Relaxed surfaces of CoNi2 (P63/mmc)

Miller indices refer to the conventional cell with roughly a = 2.4 Å, c = 12.2 Å. A slab's termination, or an adsorbate's site, needn't be the most stable one. Unless it was free, the lattice is the bulk crystal's, which may come from another functional.

A (0001) slab with H added as an adsorbate (Co8HNi16, net moment 25.9 μB), relaxed in RPBE with the first 16 atoms held:
25
Lattice="5.0296 0 0 -2.5148 4.3557 0 0 0 24.2343" pbc="T T F"
Ni 0 1.452 5.776
Ni 2.515 1.452 5.776
Ni -1.257 3.63 5.776
Ni 1.257 3.63 5.776
Co 1.257 0.726 7.782
Co 3.772 0.726 7.782
Co 0 2.904 7.782
Co 2.515 2.904 7.782
Ni 0 1.452 9.823
Ni 2.515 1.452 9.823
Ni -1.257 3.63 9.823
Ni 1.257 3.63 9.823
Ni 1.257 0.726 11.911
Ni 3.772 0.726 11.911
Ni 0 2.904 11.911
Ni 2.515 2.904 11.911
Co 0 1.454 13.943
Co -1.256 3.629 13.943
Co 1.256 3.629 13.943
Co 2.515 1.452 13.969
Ni 0 2.904 15.942
Ni 1.258 0.727 15.982
Ni 3.771 0.727 15.982
Ni 2.515 2.903 15.982
H 0 0 16.912

A (0001) slab with H added as an adsorbate (Co8HNi16, net moment 25.9 μB), relaxed in RPBE with the first 16 atoms held:
25
Lattice="5.0296 0 0 -2.5148 4.3557 0 0 0 24.2343" pbc="T T F"
Ni 0 1.452 5.776
Ni 2.515 1.452 5.776
Ni -1.257 3.63 5.776
Ni 1.257 3.63 5.776
Co 1.257 0.726 7.782
Co 3.772 0.726 7.782
Co 0 2.904 7.782
Co 2.515 2.904 7.782
Ni 0 1.452 9.823
Ni 2.515 1.452 9.823
Ni -1.257 3.63 9.823
Ni 1.257 3.63 9.823
Ni 1.257 0.726 11.911
Ni 3.772 0.726 11.911
Ni 0 2.904 11.911
Ni 2.515 2.904 11.911
Co 0 1.452 13.935
Co 2.515 1.445 13.953
Co -1.251 3.633 13.953
Co 1.251 3.633 13.953
Ni 2.515 2.904 15.942
Ni 1.261 0.724 15.986
Ni 3.769 0.724 15.986
Ni 0 2.908 15.986
H 0 1.452 16.905
